Relaxed structures from a DFT study of interstitial O near the interface of amorphous SiO2 on amorphous InGaZnO4

They can include metastable forms and reference structures, such as a clean host or a free molecule. Learned potentials proposed many of the starting structures, and made any amorphous part.

A periodic cell (Ga20In20O151Si35Zn20), relaxed in r2SCAN:
246
Lattice="11 0 0 0 11 0 0 0 26.3236" pbc="T T T"
O 6.845 4.483 0.096
Si 9.348 9.988 0.143
O 7.683 10.041 0.17
O 4.686 10.236 0.16
O 6.699 1.833 0.392
Zn 0.521 5.681 0.413
Zn 8.748 2.041 0.531
O 9.923 0.471 0.555
O 1.939 2.339 0.605
O 4.576 3.642 0.645
O 1.62 7.361 0.568
O 1.951 10.267 0.701
Ga 6.238 0.101 0.752
O 9.658 5.964 0.84
O 6.796 7.448 1.121
In 5.532 5.785 1.224
O 10.027 8.925 1.161
In 0.835 0.774 1.566
Zn 2.82 3.696 1.81
Ga 0.926 8.592 1.923
In 8.738 7.335 1.988
O 9.104 3.098 2.075
O 1.031 4.685 2.094
O 6.091 10.728 2.514
O 4.011 5.466 2.612
Zn 4.535 9.46 2.709
Ga 10.68 3.603 2.813
O 2.662 8.549 2.842
O 10.918 7.404 3.112
O 0.595 10.223 3.083
O 0.499 1.998 3.209
O 5.93 2.792 3.193
O 7.907 5.377 3.246
O 3.535 0.048 3.36
Zn 7.806 2.737 3.432
O 6.461 5.709 3.387
O 3.266 3.072 3.636
O 8.173 8.59 3.566
Ga 4.862 4.197 3.724
Zn 3.576 7.051 3.737
Zn 0.853 5.842 3.82
Zn 7.553 10.361 3.807
In 5.143 1.097 4.075
Ga 2.188 10.056 4.084
O 8.539 1 4.18
O 5.058 8.268 4.276
O 10.453 4.48 4.48
Zn 6.762 7.451 4.639
In 10.609 0.71 4.655
In 9.881 8.18 4.803
O 2.356 6.186 4.972
Ga 2.585 2.252 5.128
In 8.497 4.978 5.346
O 6.325 10.856 5.327
O 1.688 0.651 5.363
O 4.798 4.725 5.492
O 7.314 3.274 5.56
O 2.432 9.103 5.64
O 8.345 6.975 5.655
O 10.293 9.942 5.708
O 4.261 1.865 5.883
Zn 5.115 9.327 5.99
O 0.086 7.072 6.164
In 7.932 1.29 6.326
O 10.098 1.942 6.306
O 1.907 3.572 6.334
Ga 3.161 5.033 6.327
Zn 10.921 3.711 6.379
Ga 1.834 7.573 6.475
Ga 5.708 3.635 6.738
O 6.2 8.026 7.05
In 2.027 10.53 7.237
O 9.489 4.87 7.285
O 2.948 6.453 7.445
O 4.242 10.188 7.513
Ga 4.548 1.016 7.644
O 6.167 1.923 7.562
Zn 10.01 9.913 7.627
O 6.632 4.986 7.716
Ga 10.082 6.654 7.667
O 8.122 10.66 7.673
O 4.042 3.958 7.904
Ga 7.506 8.93 7.93
O 2.783 1.294 8.21
O 9.206 8.176 8.22
O 1.565 8.662 8.194
Zn 10.379 1.702 8.333
O 0.334 0.045 8.412
Ga 2.424 3.069 8.421
Zn 5.754 6.673 8.435
O 8.532 2.296 8.453
Ga 7.987 4.082 8.629
O 0.58 3.283 8.752
O 0.39 6.179 8.901
Ga 6.912 1.469 9.353
In 2.326 7.014 9.414
O 4.377 7.658 9.515
O 5.109 0.728 9.617
Ga 10.809 4.654 9.738
O 6.863 9.07 9.671
In 4.788 9.64 9.711
Zn 4.876 4.128 9.831
O 6.657 3.306 9.924
O 8.976 4.956 9.941
Zn 0.957 9.668 9.956
O 3.16 3.066 10.232
O 6.302 6.122 10.46
O 3.506 5.586 10.591
O 2.883 10.149 10.709
O 10.345 10.364 10.81
O 7.716 0.725 10.851
In 3.167 1.154 10.938
In 8.395 9.659 10.922
O 1.422 8.042 11.117
Ga 7.95 5.875 11.25
Ga 4.793 6.752 11.346
O 9.796 2.568 11.409
O 0.576 4.972 11.381
Zn 2.416 4.284 11.546
O 8.999 7.323 11.676
Ga 10.595 0.931 11.786
In 7.751 2.685 11.793
O 1.295 1.623 11.94
O 4.773 8.514 12.069
O 5.732 2.52 12.357
In 0.178 6.92 12.363
O 7.632 4.658 12.599
Zn 10.592 3.849 12.656
In 2.72 8.957 12.735
O 7.6 9.492 12.843
O 3.626 1.114 13.027
O 4.59 5.729 13.096
O 9.945 0.079 13.363
O 2.21 6.875 13.415
Si 5.122 1.544 13.534
O 2.48 4.172 13.476
Ga 5.777 9.207 13.543
Zn 8.544 7.916 13.566
O 5.943 0.141 13.671
Zn 7.924 0.237 13.682
O 10.238 5.524 13.654
O 10.44 8.419 13.686
O 1.393 10.208 13.753
In 5.978 4.225 13.908
Si 3.137 5.628 13.915
In 1.919 2.017 13.97
O 8.231 2.117 14.005
Si 10.852 9.923 14.118
O 10.873 2.682 14.166
O 6.677 7.766 14.412
O 4.099 9.213 14.53
O 5.101 2.538 14.784
Si 9.471 2.553 14.984
Si 9.772 5.463 15.2
O 8.679 6.663 15.443
O 9.097 4.036 15.539
O 6.381 5.308 15.547
O 3.447 5.642 15.506
Si 7.023 6.741 15.638
O 10.363 10.058 15.674
O 2.146 2.018 15.947
O 0.069 5.672 16.126
Si 4.067 9.684 16.097
O 9.698 1.554 16.232
O 5.393 10.583 16.308
O 2.748 10.509 16.505
O 7.903 10.738 16.53
Si 9.506 0.005 16.658
Si 3.617 5.11 17.031
Si 2.489 1.004 17.12
O 4.428 3.736 17.092
O 6.66 7.416 17.06
O 4.22 8.454 17.123
Si 6.517 0.17 17.285
O 6.334 1.773 17.423
O 2.116 4.939 17.644
Si 0.596 5.485 17.628
Si 5.27 7.498 17.894
O 3.803 1.401 18.001
Si 4.978 2.51 17.956
O 4.473 6.105 17.991
O 1.283 0.96 18.194
O 9.972 10.727 18.172
O 0.551 6.965 18.293
O 10.607 4.503 18.462
O 6.44 10.535 18.78
Si 10.954 0.69 19.033
O 10.082 2.03 19.284
O 5.739 8.067 19.351
O 5.342 3.04 19.453
O 2.582 8.066 19.622
Si 10.337 3.546 19.736
Si 1.126 7.359 19.733
Si 5.843 9.59 19.94
O 0.344 0.019 20.442
O 3.109 4.029 20.43
O 4.309 9.924 20.365
O 0.135 8.391 20.488
O 9.07 4.071 20.626
O 1.296 6.021 20.614
O 0.637 3.507 20.688
Si 4.681 3.807 20.691
O 5.297 5.297 20.902
Si 3.313 8.769 20.892
Si 1.757 4.564 21.105
Si 0.603 9.705 21.326
O 6.677 9.756 21.312
O 4.039 7.594 21.76
O 2.158 9.508 21.751
O 4.872 2.949 22.054
Si 5.02 6.352 22.095
Si 8.762 3.915 22.205
O 6.472 6.943 22.448
O 7.448 3.031 22.485
O 1.923 4.676 22.705
O 10.787 9.835 22.692
Si 6.715 10.339 22.842
O 10.073 3.295 22.915
O 8.553 5.369 22.944
O 8.893 8.02 22.882
O 6.035 0.807 22.952
Si 6.047 2.411 23.025
O 8.298 10.586 23.14
Si 7.868 6.826 23.215
O 4.379 5.495 23.346
Si 9.421 9.469 23.419
Si 2.946 4.946 23.912
O 6.073 9.341 23.922
O 5.758 2.906 24.547
Si 10.529 3.296 24.468
O 0.699 2.183 24.647
O 2.966 3.531 24.736
O 2.418 6.169 24.848
O 7.6 6.808 24.82
O 9.747 9.459 24.997
O 2.95 0.77 25.08
O 10.897 4.765 25.064
O 2.914 8.921 25.09
Si 2.188 2.217 25.317
O 9.108 3.017 25.26
In 8.673 5.125 25.627
In 6.23 8.332 25.662
Si 2.849 7.433 25.788
Si 3.122 10.343 25.893
Si 5.881 3.177 26.145
O 4.398 7.169 26.272

A periodic cell (Ga20In20O151Si35Zn20, charge -1, net moment 1 μB), relaxed in r2SCAN:
246
Lattice="11 0 0 0 11 0 0 0 26.3236" pbc="T T T"
Si 9.382 10.174 0.118
O 6.906 2.004 0.29
O 9.891 0.618 0.523
O 4.695 3.495 0.543
Zn 0.488 5.842 0.517
O 1.513 7.601 0.459
Zn 8.96 2.211 0.632
Ga 6.42 0.295 0.694
In 5.157 5.576 0.658
O 2.096 2.625 0.791
O 2.225 10.558 0.824
O 9.656 6.238 0.947
O 9.918 9.101 1.246
O 6.995 6.19 1.344
O 6.418 8.385 1.401
In 8.514 7.6 1.989
Ga 0.767 8.655 1.97
Zn 2.877 3.897 2.116
In 1.87 1.026 2.199
O 9.023 3.341 2.22
O 1.035 4.828 2.259
O 6.306 0.023 2.483
O 4.253 5.34 2.607
Zn 5.143 9.317 2.663
Ga 10.672 3.691 2.911
O 2.435 8.258 2.88
O 10.766 7.477 3.147
O 0.791 10.287 3.149
O 6.03 2.89 3.204
O 0.441 2.083 3.331
O 3.746 10.697 3.259
O 3.154 2.412 3.436
Zn 7.878 2.513 3.508
Zn 3.661 6.974 3.639
Ga 5.59 4.583 3.735
O 8.114 8.558 3.815
Zn 0.782 6.002 3.947
Zn 7.521 10.361 3.911
In 5.066 1.189 3.957
Ga 2.379 9.732 4.024
O 7.017 5.666 4.117
O 8.642 0.887 4.293
O 5.106 8.169 4.274
O 10.359 4.569 4.572
In 10.732 0.636 4.681
O 2.443 6.157 4.939
In 9.933 8.224 4.892
Zn 6.807 7.416 4.998
Ga 2.626 2.222 5.21
O 6.189 10.877 5.27
O 1.82 0.592 5.38
O 4.767 4.562 5.411
In 8.41 4.956 5.494
O 7.336 3.137 5.623
O 2.688 9.048 5.692
O 10.599 9.888 5.832
O 4.338 1.905 5.914
Zn 5.01 9.34 5.93
O 8.642 6.98 6.016
O 0.238 7.037 6.132
O 1.918 3.578 6.289
Zn 10.914 3.676 6.335
Ga 3.197 5.011 6.269
In 7.992 1.252 6.395
O 10.187 1.875 6.354
Ga 1.96 7.548 6.487
Ga 5.662 3.487 6.691
O 6.219 7.955 6.955
In 2.008 10.504 7.213
O 9.505 4.771 7.363
O 3.08 6.412 7.443
Ga 10.027 6.665 7.532
O 8.176 10.509 7.515
O 6.178 1.818 7.634
O 6.626 4.905 7.644
O 4.274 10.146 7.573
Ga 4.549 0.962 7.655
Zn 10.054 9.87 7.707
O 4.057 3.92 7.905
Ga 7.541 8.819 7.902
O 2.786 1.28 8.182
O 1.623 8.639 8.173
Zn 5.639 6.586 8.329
Zn 10.423 1.692 8.366
Ga 2.445 3.054 8.439
O 9.25 8.162 8.371
O 0.373 0.02 8.493
O 8.536 2.216 8.479
Ga 7.984 4.019 8.614
O 0.614 3.273 8.772
O 0.38 6.187 8.803
Ga 6.857 1.444 9.413
In 2.301 6.979 9.391
O 4.376 7.619 9.494
Ga 10.785 4.691 9.649
O 6.846 9.06 9.611
O 5.059 0.702 9.701
In 4.771 9.605 9.715
Zn 4.878 4.114 9.83
O 6.655 3.282 9.932
O 8.951 4.894 9.955
Zn 0.962 9.655 9.967
O 3.17 3.042 10.247
O 6.262 6.049 10.438
O 3.463 5.569 10.578
O 2.866 10.114 10.738
O 10.328 10.305 10.848
O 7.699 0.673 10.867
In 3.173 1.124 10.947
In 8.385 9.585 10.886
O 1.392 8.013 11.093
Ga 7.918 5.832 11.225
O 0.533 4.975 11.326
Ga 4.769 6.724 11.313
O 9.782 2.512 11.414
Zn 2.362 4.263 11.511
O 8.959 7.287 11.666
Ga 10.579 0.882 11.797
In 7.75 2.657 11.801
O 1.282 1.578 11.936
O 4.753 8.481 12.047
O 5.718 2.491 12.345
In 0.142 6.907 12.342
Zn 10.577 3.838 12.607
O 7.616 4.634 12.599
In 2.692 8.936 12.716
O 7.575 9.453 12.812
O 3.609 1.094 13.038
O 4.556 5.702 13.078
O 9.93 0.055 13.392
O 2.439 4.154 13.445
O 2.178 6.86 13.386
Si 5.111 1.517 13.527
Ga 5.749 9.186 13.516
O 5.932 0.114 13.649
Zn 8.508 7.885 13.553
Zn 7.912 0.197 13.65
O 10.247 5.501 13.654
O 10.403 8.392 13.697
O 1.367 10.165 13.767
In 5.945 4.2 13.879
Si 3.097 5.609 13.885
In 1.894 2.006 13.957
O 8.21 2.085 13.985
O 10.852 2.682 14.135
Si 10.829 9.89 14.142
O 6.621 7.738 14.384
O 4.064 9.225 14.501
O 5.103 2.509 14.776
Si 9.451 2.541 14.951
Si 9.738 5.444 15.186
O 8.628 6.639 15.394
O 9.056 4.017 15.506
O 6.335 5.278 15.523
O 3.375 5.633 15.48
Si 6.973 6.712 15.604
O 10.351 10.038 15.704
O 2.126 2.017 15.933
Si 4.032 9.69 16.072
O 9.702 1.557 16.204
O 10.984 5.665 16.171
O 5.361 10.586 16.281
O 2.725 10.519 16.514
O 7.883 10.764 16.476
Si 9.485 0.02 16.652
O 4.366 3.723 17.027
Si 3.544 5.09 17.001
O 6.613 7.383 17.024
Si 2.456 1.018 17.123
O 4.184 8.439 17.07
Si 6.495 0.174 17.247
O 6.293 1.773 17.41
O 2.049 4.901 17.626
Si 0.548 5.507 17.665
Si 4.942 2.533 17.929
Si 5.217 7.474 17.851
O 3.766 1.423 18.012
O 4.404 6.09 17.953
O 1.232 0.994 18.179
O 9.909 10.806 18.188
O 0.609 7.017 18.258
O 10.547 4.606 18.576
O 6.463 10.501 18.719
Si 10.905 0.766 19.044
O 10.058 2.119 19.318
O 5.704 8.037 19.294
O 5.332 3.155 19.38
O 2.634 8.118 19.61
Si 1.173 7.419 19.705
Si 10.305 3.62 19.846
Si 5.904 9.544 19.89
O 0.304 0.089 20.446
O 3.112 4.104 20.406
O 0.178 8.461 20.435
O 4.405 9.946 20.38
Si 4.692 3.907 20.645
O 1.305 6.076 20.582
O 0.645 3.554 20.737
O 9.085 4.124 20.808
O 5.299 5.393 20.894
Si 3.355 8.831 20.887
Si 1.767 4.629 21.107
O 6.845 9.611 21.192
Si 0.62 9.766 21.303
O 2.189 9.611 21.691
O 4.043 7.655 21.774
O 4.923 3.017 21.967
Si 5.031 6.419 22.123
O 6.145 0.791 22.442
Si 8.768 4.023 22.407
O 6.47 7.004 22.516
O 7.475 3.087 22.656
O 1.929 4.76 22.695
O 10.825 9.834 22.678
Si 6.79 10.328 22.671
Si 6.056 2.328 22.879
O 8.915 8.054 22.979
O 10.099 3.487 23.138
O 8.484 5.467 23.122
O 8.336 10.595 23.12
O 4.372 5.559 23.35
Si 7.827 6.93 23.361
Si 9.475 9.506 23.462
O 6.013 9.464 23.769
Si 2.877 5.181 23.916
O 5.568 2.386 24.425
O 2.406 6.576 24.604
Si 10.637 3.645 24.672
O 0.729 2.446 24.865
O 2.946 3.88 24.898
O 7.497 7.086 24.957
O 9.865 9.552 25.021
O 0.244 5.051 25.121
O 2.942 9.235 25.1
O 3 1.091 25.15
Si 2.226 2.511 25.493
O 9.264 3.488 25.569
O 6.542 4.526 25.561
In 6.105 8.64 25.623
Si 2.746 7.721 25.697
Si 5.891 3.066 25.855
Si 3.238 10.648 25.906
In 8.356 5.362 26.026
O 4.289 7.329 26.215
O 7.713 10.163 26.316
O 4.859 10.514 26.316

A periodic cell (Ga20In20O151Si35Zn20, charge -2), relaxed in r2SCAN:
246
Lattice="11 0 0 0 11 0 0 0 26.3236" pbc="T T T"
O 4.698 10.425 0.035
O 7.568 10.078 0.055
Si 9.231 10.007 0.189
O 6.749 1.945 0.363
In 8.433 4.752 0.361
O 4.647 3.666 0.515
O 1.435 7.609 0.503
Zn 0.401 5.875 0.597
Ga 6.249 0.227 0.727
O 9.813 0.376 0.739
Zn 8.867 1.911 0.692
In 5.325 5.782 0.681
O 2.136 2.537 0.782
O 2.047 10.505 0.806
O 9.584 6.158 1.225
O 6.169 7.996 1.317
O 9.757 8.88 1.252
O 6.999 5.417 1.816
Ga 0.606 8.774 1.817
Zn 3.069 3.894 1.983
In 8.086 7.358 1.987
O 9.098 3.318 2.091
O 1.118 4.784 2.197
In 1.989 1.017 2.257
Zn 5.011 9.107 2.535
O 6.164 10.841 2.5
O 4.336 5.39 2.599
O 3.134 8.355 2.652
Ga 10.766 3.658 2.85
O 0.85 10.179 3.149
O 0.424 2.009 3.234
O 6.106 2.869 3.178
O 0.243 7.569 3.217
O 3.588 10.953 3.319
O 3.169 2.559 3.455
Zn 7.954 2.558 3.496
Ga 5.834 4.668 3.521
Zn 3.879 6.932 3.73
O 8.178 8.498 3.745
Zn 7.574 10.316 3.805
Zn 0.976 5.92 3.861
Ga 2.495 9.579 3.857
In 5.125 1.203 3.972
O 8.678 0.888 4.147
O 7.102 5.746 4.31
O 5.258 8.238 4.401
O 10.465 4.568 4.505
In 10.756 0.628 4.647
In 10.043 8.198 4.77
O 2.551 6.199 4.949
Zn 6.938 7.485 5.137
Ga 2.685 2.262 5.204
O 4.882 4.539 5.321
O 6.373 10.938 5.284
O 1.722 0.745 5.5
O 7.485 3.149 5.55
In 8.539 4.978 5.55
O 2.611 9.108 5.61
O 10.141 9.977 5.765
O 4.365 1.856 5.914
Zn 5.174 9.419 5.947
O 8.782 7.021 6.038
O 0.324 7.147 6.149
Ga 3.362 5.034 6.242
In 8.036 1.198 6.287
O 10.182 1.927 6.277
O 2.027 3.633 6.335
Zn 0.02 3.697 6.279
Ga 2.065 7.567 6.451
Ga 5.806 3.534 6.607
O 6.34 8.017 7.054
In 2.149 10.568 7.192
O 9.671 4.804 7.372
O 3.183 6.443 7.424
Ga 10.11 6.761 7.519
O 4.345 10.189 7.518
O 6.298 1.898 7.553
O 6.764 4.927 7.61
Ga 4.682 1.012 7.687
Zn 10.057 9.977 7.691
O 4.196 3.964 7.897
O 8.052 10.719 7.87
Ga 7.599 8.898 8.04
O 1.753 8.702 8.167
O 2.916 1.316 8.295
Zn 10.561 1.761 8.264
Zn 5.71 6.58 8.329
O 0.451 0.061 8.405
Ga 2.565 3.121 8.409
O 9.332 8.276 8.39
O 8.696 2.242 8.477
Ga 8.06 3.993 8.616
O 0.735 3.315 8.793
O 0.42 6.281 8.828
Ga 7.151 1.264 9.271
In 2.36 7.028 9.37
O 4.456 7.626 9.49
O 5.27 0.661 9.612
Ga 10.831 4.738 9.595
In 4.854 9.607 9.719
Zn 5.043 4.052 9.823
O 6.905 8.942 9.752
O 6.783 3.177 9.877
O 8.992 4.947 9.923
Zn 1.04 9.674 9.902
O 3.307 3.104 10.252
O 6.223 5.91 10.446
O 3.39 5.656 10.612
O 2.954 10.143 10.707
O 10.407 10.306 10.771
O 7.827 0.613 10.909
In 3.204 1.159 10.862
In 8.501 9.501 10.941
O 1.431 8.067 11.104
Ga 7.926 5.811 11.208
O 0.539 4.986 11.308
Ga 4.762 6.709 11.31
O 9.802 2.54 11.386
Zn 2.377 4.273 11.489
Ga 10.594 0.901 11.704
In 7.757 2.64 11.737
O 8.958 7.275 11.669
O 1.307 1.589 11.865
O 4.764 8.454 12.066
O 5.732 2.49 12.314
In 0.193 6.903 12.323
Zn 10.586 3.848 12.586
O 7.643 4.617 12.585
In 2.706 8.96 12.706
O 7.6 9.407 12.844
O 3.613 1.098 12.983
O 4.56 5.671 13.085
O 9.948 0.06 13.3
O 2.425 4.143 13.432
O 2.19 6.859 13.39
Zn 7.915 0.214 13.485
Si 5.113 1.507 13.486
Ga 5.76 9.173 13.521
O 5.93 0.1 13.591
O 10.263 5.512 13.647
Zn 8.529 7.847 13.587
O 10.426 8.402 13.649
O 1.374 10.197 13.774
In 1.889 1.971 13.912
O 8.206 2.067 13.942
In 5.966 4.177 13.858
Si 3.094 5.591 13.878
O 10.853 2.669 14.111
Si 10.822 9.91 14.093
O 6.598 7.728 14.418
O 4.057 9.247 14.502
O 5.11 2.485 14.747
Si 9.443 2.52 14.909
Si 9.731 5.422 15.167
O 8.62 6.622 15.38
O 9.037 3.998 15.459
O 6.335 5.248 15.516
O 3.346 5.619 15.481
Si 6.958 6.687 15.614
O 10.277 10.043 15.638
O 2.109 1.974 15.902
Si 4.021 9.698 16.074
O 9.671 1.548 16.178
O 10.957 5.62 16.181
O 5.329 10.623 16.284
O 7.843 10.764 16.549
Si 9.447 0.013 16.632
O 2.703 10.496 16.551
O 4.342 3.716 17.022
Si 3.51 5.078 16.999
Si 2.428 1.01 17.123
O 6.607 7.327 17.054
O 4.199 8.435 17.055
Si 6.449 0.185 17.286
O 6.259 1.785 17.468
O 2.019 4.874 17.634
Si 0.508 5.457 17.677
Si 5.199 7.454 17.855
O 3.726 1.432 18.023
Si 4.9 2.545 17.96
O 4.362 6.083 17.953
O 9.923 10.773 18.15
O 1.207 1.012 18.189
O 0.544 6.968 18.271
O 10.511 4.547 18.584
O 6.357 10.5 18.751
Si 10.878 0.74 19.041
O 9.999 2.072 19.327
O 5.652 8.022 19.305
O 5.253 3.193 19.409
Si 1.074 7.373 19.73
O 2.547 8.048 19.655
Si 10.255 3.571 19.865
Si 5.803 9.529 19.914
O 0.256 0.049 20.444
O 0.074 8.431 20.425
O 4.292 9.902 20.392
O 3.058 4.171 20.459
O 1.158 6.037 20.621
O 0.611 3.483 20.733
Si 4.633 3.934 20.693
O 9.055 4.088 20.838
Si 3.258 8.782 20.928
O 5.273 5.401 20.979
Si 1.674 4.605 21.143
O 6.729 9.6 21.224
Si 0.51 9.721 21.318
O 2.075 9.544 21.727
O 3.971 7.634 21.823
O 4.838 3.015 21.998
Si 4.953 6.403 22.221
Si 8.699 4.011 22.442
O 6.059 0.802 22.461
O 7.403 3.065 22.643
O 1.781 4.723 22.734
O 6.347 6.978 22.733
O 10.674 9.778 22.669
Si 6.666 10.325 22.702
Si 5.981 2.337 22.912
O 8.394 5.441 23.127
O 8.783 7.987 23.119
O 10.02 3.452 23.182
O 8.214 10.546 23.167
O 4.222 5.529 23.393
Si 9.349 9.451 23.508
Si 7.726 6.841 23.575
O 5.829 9.522 23.792
Si 2.746 5.114 23.953
O 5.502 2.425 24.459
Si 10.503 3.489 24.741
O 2.18 6.465 24.67
O 0.647 2.334 24.887
O 2.83 3.783 24.873
O 2.909 0.991 25.116
O 7.375 7.048 25.145
O 2.778 9.17 25.07
O 9.771 9.545 25.057
O 10.974 4.888 25.343
Si 2.152 2.413 25.487
O 9.143 3.106 25.571
O 6.668 4.477 25.606
In 5.987 8.602 25.594
Si 2.632 7.657 25.682
Si 5.84 3.112 25.892
Si 3.09 10.56 25.899
O 4.186 7.262 26.055

A periodic cell (Ga20In20O151Si35Zn20, charge -1, net moment 1 μB), relaxed in r2SCAN:
246
Lattice="11 0 0 0 11 0 0 0 26.3236" pbc="T T T"
O 4.687 10.362 0.039
O 7.592 10.054 0.084
Si 9.267 10.039 0.169
In 8.669 4.757 0.256
O 6.697 1.919 0.408
O 4.645 3.734 0.541
O 1.5 7.56 0.501
Zn 8.787 1.883 0.649
Zn 0.494 5.853 0.604
Ga 6.228 0.177 0.73
O 9.825 0.404 0.748
O 2.162 2.458 0.75
In 5.387 5.822 0.835
O 2.019 10.415 0.776
O 9.687 6.182 1.234
O 9.83 8.899 1.204
O 6.191 7.937 1.29
In 8.209 7.478 1.824
Ga 0.703 8.778 1.774
Zn 3.054 3.847 1.946
O 7.189 5.456 1.875
O 9.11 3.304 2.024
In 1.973 0.964 2.238
O 1.141 4.728 2.18
Zn 5.017 9.056 2.535
O 6.145 10.774 2.5
O 4.327 5.359 2.654
O 3.149 8.33 2.664
Ga 10.772 3.607 2.819
O 0.862 10.163 3.125
O 0.418 1.965 3.213
O 6.052 2.788 3.174
O 0.307 7.552 3.169
O 3.56 10.926 3.301
Zn 7.92 2.526 3.395
O 3.161 2.552 3.455
Ga 5.601 4.478 3.706
O 8.186 8.49 3.657
Zn 0.968 5.879 3.847
Zn 3.846 6.918 3.788
Zn 7.573 10.298 3.815
Ga 2.481 9.555 3.873
In 5.101 1.116 4.002
O 8.639 0.9 4.132
O 7.02 5.628 4.08
O 5.271 8.183 4.402
O 10.451 4.506 4.469
In 10.723 0.611 4.636
In 10.045 8.144 4.687
O 2.522 6.144 4.963
Zn 6.953 7.429 5.028
Ga 2.648 2.227 5.193
O 6.352 10.886 5.288
O 4.833 4.527 5.415
In 8.522 4.902 5.417
O 1.696 0.701 5.476
O 7.387 3.15 5.559
O 2.606 9.053 5.612
O 10.208 9.903 5.685
O 4.328 1.82 5.909
O 8.714 6.928 5.854
Zn 5.176 9.345 5.987
O 0.271 7.075 6.101
In 7.987 1.199 6.294
O 10.125 1.886 6.282
O 1.966 3.585 6.329
Zn 10.97 3.647 6.318
Ga 3.274 4.996 6.308
Ga 1.996 7.54 6.473
Ga 5.756 3.521 6.709
O 6.338 7.967 7.031
In 2.099 10.525 7.182
O 9.576 4.783 7.308
O 3.122 6.425 7.444
Ga 10.078 6.673 7.478
O 4.321 10.152 7.533
O 6.235 1.855 7.58
O 6.695 4.93 7.643
Zn 10.052 9.893 7.606
Ga 4.609 0.977 7.68
O 8.132 10.645 7.736
O 4.113 3.916 7.899
Ga 7.588 8.888 7.995
O 1.686 8.661 8.147
O 2.846 1.267 8.262
Zn 10.451 1.684 8.296
O 9.298 8.177 8.28
O 0.391 0.008 8.39
Ga 2.479 3.055 8.42
Zn 5.744 6.615 8.396
O 8.603 2.254 8.48
Ga 8.034 4.032 8.61
O 0.642 3.265 8.764
O 0.422 6.2 8.774
Ga 7.006 1.399 9.339
In 2.339 6.999 9.382
O 4.414 7.643 9.505
O 5.169 0.692 9.646
Ga 10.825 4.705 9.627
O 6.897 9.008 9.708
In 4.825 9.618 9.746
Zn 4.93 4.098 9.839
O 6.705 3.26 9.901
O 8.989 4.953 9.919
Zn 0.987 9.669 9.907
O 3.21 3.071 10.239
O 6.275 6.039 10.437
O 3.482 5.593 10.578
O 2.903 10.138 10.724
O 10.376 10.346 10.8
O 7.754 0.681 10.887
In 3.18 1.148 10.91
In 8.444 9.605 10.942
O 1.413 8.046 11.077
Ga 7.948 5.855 11.212
O 0.553 4.998 11.313
Ga 4.783 6.738 11.322
O 9.792 2.559 11.404
Zn 2.384 4.283 11.505
O 8.977 7.315 11.669
Ga 10.594 0.926 11.757
In 7.752 2.679 11.773
O 1.298 1.615 11.912
O 4.767 8.499 12.06
O 5.724 2.526 12.332
In 0.168 6.93 12.329
Zn 10.591 3.868 12.604
O 7.636 4.658 12.584
In 2.7 8.973 12.712
O 7.596 9.464 12.851
O 3.615 1.123 13.012
O 4.571 5.72 13.082
O 9.939 0.082 13.341
O 2.445 4.179 13.441
O 2.196 6.887 13.376
Si 5.114 1.544 13.509
Ga 5.756 9.21 13.533
O 5.934 0.139 13.624
Zn 7.915 0.237 13.611
O 10.261 5.532 13.649
Zn 8.525 7.891 13.576
O 10.424 8.422 13.672
O 1.373 10.207 13.771
In 1.9 2.018 13.946
In 5.969 4.219 13.876
Si 3.107 5.631 13.883
O 8.212 2.11 13.972
O 10.858 2.699 14.13
Si 10.826 9.927 14.117
O 6.613 7.76 14.405
O 4.063 9.265 14.512
O 5.11 2.529 14.764
Si 9.454 2.56 14.941
Si 9.743 5.464 15.178
O 8.632 6.662 15.388
O 9.058 4.039 15.489
O 6.346 5.292 15.527
O 3.373 5.66 15.481
Si 6.972 6.731 15.617
O 10.301 10.066 15.666
O 2.128 2.035 15.926
Si 4.03 9.731 16.084
O 9.686 1.576 16.198
O 10.985 5.676 16.171
O 5.346 10.647 16.288
O 2.717 10.546 16.543
O 7.859 10.794 16.541
Si 9.466 0.04 16.652
O 4.371 3.754 17.031
Si 3.539 5.116 17.002
O 6.615 7.389 17.046
Si 2.447 1.053 17.135
O 4.198 8.48 17.081
Si 6.465 0.214 17.287
O 6.279 1.814 17.465
O 2.046 4.911 17.627
Si 0.537 5.495 17.666
Si 5.214 7.499 17.864
O 3.746 1.469 18.036
Si 4.925 2.578 17.965
O 4.389 6.121 17.957
O 1.219 1.045 18.189
O 9.932 10.799 18.172
O 0.575 6.993 18.286
O 10.539 4.57 18.555
O 6.374 10.535 18.756
Si 10.897 0.77 19.049
O 10.011 2.099 19.331
O 5.679 8.057 19.316
O 5.288 3.221 19.416
Si 1.098 7.392 19.747
O 2.583 8.045 19.686
Si 10.289 3.602 19.84
Si 5.821 9.566 19.919
O 0.3 0.085 20.448
O 0.104 8.465 20.429
O 4.308 9.923 20.405
O 3.1 4.234 20.454
O 0.653 3.501 20.698
Si 4.67 3.97 20.694
O 1.16 6.062 20.654
O 9.1 4.148 20.815
Si 3.289 8.795 20.949
O 5.329 5.427 20.996
Si 1.702 4.625 21.134
O 6.739 9.662 21.237
Si 0.547 9.754 21.316
O 2.105 9.558 21.746
O 4.014 7.655 21.855
O 4.856 3.05 22.006
Si 4.99 6.417 22.24
Si 8.74 4.044 22.408
O 6.067 0.852 22.549
O 7.432 3.117 22.602
O 1.81 4.693 22.732
O 10.702 9.826 22.662
Si 6.682 10.37 22.719
O 6.375 6.982 22.799
Si 6.014 2.406 22.927
O 10.06 3.453 23.137
O 8.457 5.46 23.143
O 8.819 8.024 23.097
O 8.233 10.585 23.171
O 4.253 5.521 23.4
Si 9.376 9.493 23.487
Si 7.791 6.865 23.58
O 5.855 9.545 23.803
Si 2.796 5.046 23.943
O 5.578 2.588 24.483
Si 10.457 3.381 24.709
O 2.187 6.344 24.729
O 2.851 3.695 24.841
O 0.647 2.288 24.869
O 2.806 9.087 25.04
O 9.797 9.59 25.037
O 2.903 0.908 25.09
O 7.486 7.072 25.165
O 9.054 2.966 25.445
Si 2.161 2.337 25.455
O 10.786 4.775 25.465
In 5.998 8.558 25.558
Si 2.681 7.58 25.67
O 6.75 4.531 25.833
Si 3.084 10.479 25.877
Si 5.868 3.16 25.969
O 4.236 7.202 26.037
